Relaxed crystal structures

SmNi2B2 (C2/c), relaxed in r2SCAN:
{"group": "C2/c", "cell": {"a": 8.465, "b": 5.408, "c": 6.793, "beta": 127.08}, "sites": [["Sm", "4e", 0, 0.121, 0.25], ["Ni", "8f", 0.123, 0.4059, 0.6995], ["B", "8f", 0.1725, 0.3256, 0.0281]]}

SmOs2B2 (Fddd), relaxed in r2SCAN:
{"group": "Fddd", "origin": 1, "cell": {"a": 6.636, "b": 9.032, "c": 9.916}, "sites": [["Sm", "8a", 0, 0, 0], ["Os", "16g", 0, 0, 0.3625], ["B", "16f", 0, 0.3124, 0]]}

SmTc2B2 (Fddd), relaxed in r2SCAN:
{"group": "Fddd", "origin": 1, "cell": {"a": 6.922, "b": 9.15, "c": 9.521}, "sites": [["Sm", "8a", 0, 0, 0], ["Tc", "16g", 0, 0, 0.3649], ["B", "16f", 0, 0.3008, 0]]}

SmFe2B2 (Fddd), relaxed in r2SCAN:
{"group": "Fddd", "origin": 1, "cell": {"a": 6.003, "b": 8.851, "c": 9.649}, "sites": [["Sm", "8a", 0, 0, 0], ["Fe", "16g", 0, 0, 0.3693], ["B", "16f", 0, 0.3192, 0]]}

SmFe2B2 (Fddd), relaxed in PBEsol:
{"group": "Fddd", "origin": 1, "cell": {"a": 5.888, "b": 8.619, "c": 9.6}, "sites": [["Sm", "8a", 0, 0, 0], ["Fe", "16g", 0, 0, 0.3693], ["B", "16f", 0, 0.32, 0]]}

SmRu2Be2 (I4/mmm), relaxed in r2SCAN:
{"group": "I4/mmm", "cell": {"a": 4.08, "c": 9.123}, "sites": [["Sm", "2a", 0, 0, 0], ["Be", "4d", 0, 0.5, 0.25], ["Ru", "4e", 0, 0, 0.3681]]}

SmRu2Be2 (Fddd), no spin, relaxed in r2SCAN:
{"group": "Fddd", "origin": 1, "cell": {"a": 5.323, "b": 9.831, "c": 12.028}, "sites": [["Sm", "8a", 0, 0, 0], ["Ru", "16g", 0, 0, 0.3929], ["Be", "16f", 0, 0.3002, 0]]}

SmCo2B2 (C2/c), relaxed in r2SCAN:
{"group": "C2/c", "cell": {"a": 8.441, "b": 5.182, "c": 6.939, "beta": 127.18}, "sites": [["Sm", "4e", 0, 0.1289, 0.25], ["Co", "8f", 0.1301, 0.3996, 0.7047], ["B", "8f", 0.1649, 0.3313, 0.0172]]}

Ca2SmIr2 (C2/m), relaxed in r2SCAN:
{"group": "C2/m", "cell": {"a": 13.621, "b": 4.335, "c": 9.036, "beta": 109.16}, "sites": [["Sm", "4i", 0.1361, 0, 0.9958], ["Ca", "4i", 0.396, 0, 0.3161], ["Ca", "4i", 0.1416, 0, 0.3844], ["Ir", "4i", 0.5509, 0, 0.1434], ["Ir", "4i", 0.7472, 0, 0.2342]]}

Ca2SmRu2 (C2/m), relaxed in r2SCAN:
{"group": "C2/m", "cell": {"a": 13.267, "b": 4.524, "c": 9.265, "beta": 109.37}, "sites": [["Sm", "4i", 0.1381, 0, 0.9959], ["Ca", "4i", 0.4002, 0, 0.3085], ["Ca", "4i", 0.1452, 0, 0.3776], ["Ru", "4i", 0.562, 0, 0.1215], ["Ru", "4i", 0.7497, 0, 0.2397]]}

Ca2SmNi2 (C2/m), relaxed in PBEsol:
{"group": "C2/m", "cell": {"a": 13.347, "b": 3.831, "c": 10.008, "beta": 108.04}, "sites": [["Sm", "4i", 0.1317, 0, 0.9888], ["Ca", "4i", 0.3897, 0, 0.3175], ["Ca", "4i", 0.1331, 0, 0.3468], ["Ni", "4i", 0.5347, 0, 0.1265], ["Ni", "4i", 0.7258, 0, 0.1912]]}

Ca2SmRh2 (C2/m), relaxed in PBEsol:
{"group": "C2/m", "cell": {"a": 13.689, "b": 3.989, "c": 9.458, "beta": 110.93}, "sites": [["Sm", "4i", 0.132, 0, 0.9944], ["Ca", "4i", 0.3915, 0, 0.3176], ["Ca", "4i", 0.1389, 0, 0.3683], ["Rh", "4i", 0.5292, 0, 0.1501], ["Rh", "4i", 0.738, 0, 0.2201]]}

Ca2SmNi2 (C2/m), relaxed in r2SCAN:
{"group": "C2/m", "cell": {"a": 13.528, "b": 3.883, "c": 10.212, "beta": 108.47}, "sites": [["Sm", "4i", 0.1314, 0, 0.9883], ["Ca", "4i", 0.3876, 0, 0.3178], ["Ca", "4i", 0.1316, 0, 0.3443], ["Ni", "4i", 0.5355, 0, 0.1236], ["Ni", "4i", 0.7232, 0, 0.1884]]}
